Relaxed structures: Fm-3m LaH2(111) on P63/mmc Mo2GaC(0001)

4 cells of LaH2(111) on 7 of Mo2GaC(0001), with [01-1] along [5-4-10]; the film is strained by +0.9% and +0.9% in the plane and −0.1% along its normal. The learned potential PET-MAD placed the film on the substrate, for up to three pairs of terminations. DFT then relaxed up to 6 Å on each side of the interface, with the rest of the substrate held and the rest of the film rigid, and the same atoms of each slab alone.

The interface (14 C, 14 Ga, 32 H, 16 La and 28 Mo atoms), relaxed in r2SCAN+rVV10:
104
Lattice="-1.5231 7.9141 0 -6.0923 -5.276 0 0 0 38.4" pbc="T T F"
Ga -6.09 -3.514 7.074
Ga -4.566 -0.876 7.074
Ga -1.52 -0.876 7.074
Ga -6.09 1.762 7.074
Ga -3.043 1.762 7.074
Ga -4.566 4.4 7.074
Ga -1.52 4.4 7.074
Mo -6.09 -1.753 9.162
Mo -3.044 -1.752 9.162
Mo -4.567 0.886 9.162
Mo -1.521 0.886 9.162
Mo -6.09 3.524 9.162
Mo -3.044 3.524 9.162
Mo -1.521 6.162 9.162
C -6.092 -5.271 10.324
C -4.569 -2.633 10.324
C -6.093 0.005 10.324
C -3.046 0.005 10.324
C -4.569 2.643 10.324
C -1.523 2.643 10.324
C -3.046 5.281 10.324
Mo -6.09 -3.513 11.507
Mo -4.567 -0.875 11.507
Mo -1.521 -0.875 11.507
Mo -6.09 1.764 11.507
Mo -3.044 1.764 11.507
Mo -4.567 4.402 11.507
Mo -1.521 4.402 11.507
Ga -6.092 -1.759 13.603
Ga -3.046 -1.759 13.603
Ga -4.569 0.879 13.603
Ga -1.523 0.879 13.603
Ga -6.092 3.517 13.603
Ga -3.046 3.517 13.603
Ga -1.523 6.155 13.603
Mo -6.051 -3.465 15.724
Mo -4.548 -0.903 15.727
Mo -1.549 -0.87 15.66
Mo -6.074 1.8 15.665
Mo -3.037 1.778 15.662
Mo -4.607 4.416 15.727
Mo -1.493 4.387 15.681
C -6.039 0.013 16.846
C -0.019 0.056 16.832
C -3.071 5.241 16.834
C -3.061 -0.021 16.878
C -1.48 2.64 16.889
C -4.573 2.671 16.892
C -4.56 -2.632 17.018
Mo -1.529 6.161 17.853
Mo -4.536 0.93 18.004
Mo -1.583 0.865 18.008
Mo -2.998 3.483 18.011
Mo -2.95 -1.818 18.097
Mo -6.093 -1.656 18.095
Mo -6.173 3.475 18.092
H -3.035 1.775 19.226
H -2.534 -2.079 19.871
H -6.075 -1.159 19.876
H -6.615 3.236 19.866
La -1.496 6.152 20.72
La -4.51 3.557 20.845
La -3.861 -0.419 20.856
La -0.746 2.127 20.853
H -1.532 -0.085 21.632
H -5.373 1.368 21.638
H -2.204 3.971 21.631
H -4.566 -2.645 21.657
H -3.827 -0.433 23.321
H -0.746 2.187 23.321
H -4.55 3.544 23.319
H -1.519 6.165 23.29
La -4.565 -2.636 24.1
La -1.536 0 24.071
La -5.32 1.339 24.07
La -2.273 3.95 24.068
H -6.087 -0.87 24.89
H -3.041 1.768 24.89
H -6.848 3.086 24.89
H -3.802 5.724 24.89
H -4.564 -2.629 26.532
H -1.518 0.009 26.532
H -5.325 1.328 26.532
H -2.279 3.966 26.532
La -6.086 -0.87 27.337
La -3.039 1.768 27.337
La -6.847 3.087 27.337
La -3.801 5.725 27.337
H -3.804 -0.43 28.173
H -0.758 2.208 28.173
H -4.566 3.527 28.173
H -1.52 6.165 28.173
H -6.088 -0.879 29.818
H -3.042 1.759 29.818
H -6.85 3.078 29.818
H -3.804 5.716 29.818
La -3.801 -0.432 30.512
La -0.755 2.206 30.512
La -4.562 3.525 30.512
La -1.516 6.163 30.512
H -4.567 -2.63 31.389
H -1.521 0.008 31.389
H -5.328 1.327 31.389
H -2.282 3.965 31.389

The strained slab of Fm-3m LaH2(111) alone (32 H and 16 La atoms), relaxed in r2SCAN+rVV10:
48
Lattice="-1.5231 7.9141 0 -6.0923 -5.276 0 0 0 25.6" pbc="T T F"
H -6.083 -0.873 7.114
H -3.037 1.765 7.114
H -6.845 3.084 7.114
H -3.799 5.722 7.114
La -3.799 -0.434 8.019
La -0.753 2.204 8.02
La -4.561 3.523 8.02
La -1.515 6.161 8.02
H -4.562 -2.636 8.703
H -1.516 0.002 8.703
H -5.324 1.321 8.703
H -2.277 3.959 8.703
H -3.799 -0.439 10.354
H -0.753 2.199 10.354
H -4.561 3.518 10.355
H -1.515 6.156 10.355
La -4.564 -2.645 11.161
La -1.518 -0.007 11.161
La -5.325 1.312 11.161
La -2.279 3.95 11.161
H -6.082 -0.875 11.976
H -3.036 1.763 11.976
H -6.844 3.082 11.976
H -3.798 5.72 11.976
H -4.559 -2.634 13.618
H -1.513 0.004 13.618
H -5.321 1.323 13.618
H -2.274 3.962 13.618
La -6.081 -0.874 14.424
La -3.035 1.764 14.424
La -6.842 3.083 14.424
La -3.796 5.721 14.424
H -3.8 -0.434 15.259
H -0.754 2.204 15.259
H -4.561 3.523 15.259
H -1.515 6.161 15.259
H -6.084 -0.883 16.904
H -3.037 1.755 16.904
H -6.845 3.074 16.904
H -3.799 5.712 16.904
La -3.796 -0.436 17.599
La -0.75 2.202 17.599
La -4.558 3.521 17.599
La -1.512 6.159 17.599
H -4.562 -2.634 18.475
H -1.516 0.004 18.475
H -5.324 1.323 18.475
H -2.278 3.961 18.475
